Relaxed surfaces of YZr2N3 (P-3m1)

Miller indices refer to the conventional cell with roughly a = 3.3 Å, c = 8.1 Å. A slab's termination, or an adsorbate's site, needn't be the most stable one. Unless it was free, the lattice is the bulk crystal's, which may come from another functional.

A (01-12) slab with N6Zr4 beyond the crystal's formula (N30Y8Zr20), relaxed in r2SCAN:
58
Lattice="3.2993 0 0 0 19.8708 0 0 0 27.1237" pbc="T T F"
N 1.65 2.172 7.738
Zr 0 3.379 7.775
N 1.65 5.098 7.852
Zr 0 6.72 7.882
N 1.65 7.994 7.949
Y 1.65 1.479 9.845
N 0 3.39 9.952
N 0 6.664 10.037
Zr 1.65 8.382 9.978
Y 1.65 11.623 9.994
N 0 13.396 10.022
Zr 1.65 5.008 10.081
N 0 16.535 10.112
N 0 9.907 10.155
Zr 1.65 14.957 10.198
N 0 19.651 10.183
Zr 1.65 18.115 10.279
N 1.65 5.041 12.321
N 1.65 8.26 12.329
N 1.65 11.49 12.311
N 1.65 14.961 12.299
N 1.65 1.512 12.416
Y 0 3.247 12.378
Zr 0 6.659 12.361
Zr 0 9.904 12.421
Y 0 13.194 12.42
N 1.65 18.189 12.395
Zr 0 16.578 12.458
Zr 0 19.828 12.455
Y 1.65 4.97 14.746
N 0 6.705 14.708
Zr 1.65 8.26 14.668
N 0 9.899 14.729
Zr 1.65 11.51 14.666
Y 1.65 14.894 14.704
Zr 1.65 18.184 14.703
Zr 1.65 1.559 14.763
N 0 3.176 14.803
N 0 13.127 14.825
N 0 16.598 14.812
N 0 19.828 14.794
Zr 0 9.974 16.845
N 1.65 8.437 16.941
Zr 0 13.131 16.926
Zr 0 3.21 17.042
N 1.65 11.553 17.011
N 1.65 18.181 16.969
N 1.65 1.554 17.086
N 1.65 14.692 17.102
Y 0 16.465 17.13
Zr 0 19.706 17.145
N 1.65 4.827 17.172
Y 0 6.739 17.279
N 0 0.223 19.175
Zr 1.65 1.497 19.242
N 0 3.119 19.272
Zr 1.65 4.839 19.349
N 0 6.045 19.386

A (01-12) slab with Y2 beyond the crystal's formula (N30Y12Zr20), relaxed in r2SCAN:
62
Lattice="3.2993 0 0 0 19.8708 0 0 0 27.1237" pbc="T T F"
Y 0 9.616 7.572
Y 0 0.076 7.681
N 1.65 1.733 7.716
N 1.65 4.885 7.733
N 1.65 8.039 7.721
Zr 0 3.336 7.886
Zr 0 6.445 7.921
Y 1.65 11.692 9.897
N 0 3.344 10.011
Zr 1.65 8.242 10.039
N 0 9.828 9.961
N 0 13.436 10.04
Y 1.65 1.545 10.11
Zr 1.65 4.97 10.094
N 0 6.583 10.065
N 0 19.731 10.104
Zr 1.65 14.977 10.208
N 0 16.545 10.167
Zr 1.65 18.121 10.174
Zr 0 6.636 12.321
Zr 0 9.889 12.297
N 1.65 11.468 12.296
N 1.65 14.975 12.323
Y 0 3.264 12.4
N 1.65 5.036 12.365
N 1.65 8.265 12.353
Y 0 13.191 12.4
N 1.65 18.193 12.444
Zr 0 19.777 12.445
N 1.65 1.506 12.521
Zr 0 16.619 12.477
N 0 6.711 14.603
Zr 1.65 11.469 14.646
Y 1.65 4.953 14.724
Zr 1.65 8.311 14.679
N 0 9.895 14.68
Y 1.65 14.897 14.724
Zr 1.65 1.581 14.803
N 0 3.182 14.759
N 0 13.113 14.801
N 0 16.62 14.828
Zr 1.65 18.199 14.826
N 0 19.823 14.771
Zr 0 9.967 16.95
Zr 0 13.111 16.916
Zr 0 3.247 17.03
Y 0 6.672 17.014
N 1.65 8.357 17.019
N 1.65 11.543 16.957
N 1.65 1.634 17.059
N 1.65 4.874 17.113
N 1.65 14.652 17.084
Zr 0 19.846 17.085
Y 0 16.396 17.227
N 1.65 18.26 17.162
Zr 1.65 1.773 19.203
Zr 1.65 4.881 19.238
N 0 0.178 19.402
N 0 3.332 19.39
N 0 6.485 19.408
Y 1.65 8.141 19.443
Y 1.65 18.472 19.552

A (01-12) slab with NYZr2 beyond the crystal's formula (N28Y10Zr20), relaxed in r2SCAN:
58
Lattice="6.5987 0 0 0 9.9354 0 0 0 24.7864" pbc="T T F"
Y 3.333 0.024 7.641
Y 6.565 0.024 7.641
N 4.949 1.731 7.668
N 1.65 1.777 7.679
N 1.65 4.957 7.709
N 4.949 4.963 7.718
Zr 0.017 3.364 7.842
Zr 3.283 3.364 7.842
N 4.949 8.172 7.754
Zr 3.369 6.494 7.867
Zr 6.529 6.494 7.867
N 0.004 3.373 9.979
N 3.295 3.373 9.979
Zr 4.949 8.229 10.047
Y 1.65 1.582 10.062
Y 4.949 1.591 10.067
Zr 1.65 5.031 10.051
Zr 4.949 5.017 10.065
N 3.302 6.612 10.056
N 6.596 6.612 10.056
N 3.303 9.822 10.054
N 6.595 9.822 10.054
Zr 1.65 8.239 10.183
N 4.949 5.035 12.344
Zr 3.303 6.629 12.346
Zr 6.595 6.629 12.346
N 1.65 1.541 12.429
N 4.949 1.539 12.442
Y 0.006 3.287 12.393
Y 3.294 3.287 12.393
N 1.65 5.033 12.358
N 1.65 8.255 12.393
N 4.949 8.255 12.393
Zr 3.303 9.881 12.441
Zr 6.595 9.881 12.441
Zr 1.65 8.27 14.603
Zr 1.65 1.543 14.736
Zr 4.949 1.556 14.721
Y 1.65 4.992 14.725
Y 4.949 4.983 14.719
N 3.303 6.687 14.732
N 6.595 6.687 14.732
Zr 4.949 8.28 14.739
N 3.302 9.897 14.73
N 6.596 9.897 14.73
N 0.004 3.201 14.807
N 3.295 3.201 14.807
Zr 3.369 0.08 16.92
Zr 6.529 0.08 16.92
Zr 0.017 3.21 16.944
Zr 3.283 3.21 16.944
N 4.949 8.337 17.033
N 1.65 1.617 17.077
N 4.949 1.611 17.068
N 1.65 4.797 17.108
N 4.949 4.843 17.118
Y 3.333 6.55 17.145
Y 6.565 6.55 17.145

A (01-12) slab with NYZr2 beyond the crystal's formula (N13Y5Zr10), relaxed in r2SCAN:
28
Lattice="3.2993 0 0 0 9.9354 0 0 0 24.707" pbc="T T F"
Y 0 9.741 7.596
N 1.65 4.961 7.689
N 1.65 8.16 7.715
Zr 0 3.544 7.788
Zr 0 6.566 7.903
Y 1.65 1.617 9.992
N 0 3.408 9.958
N 0 9.8 10.017
Zr 1.65 4.992 10.054
N 0 6.62 10.072
Zr 1.65 8.242 10.055
N 1.65 1.528 12.352
Y 0 3.287 12.353
N 1.65 5.046 12.355
Zr 0 6.635 12.352
N 1.65 8.255 12.353
Zr 0 9.874 12.355
N 0 9.89 14.635
Zr 1.65 1.582 14.653
N 0 3.166 14.749
Y 1.65 4.957 14.715
N 0 6.709 14.69
Zr 1.65 8.267 14.652
Zr 0 0.008 16.804
Zr 0 3.03 16.919
N 1.65 1.613 17.018
N 1.65 8.349 16.992
Y 0 6.768 17.111
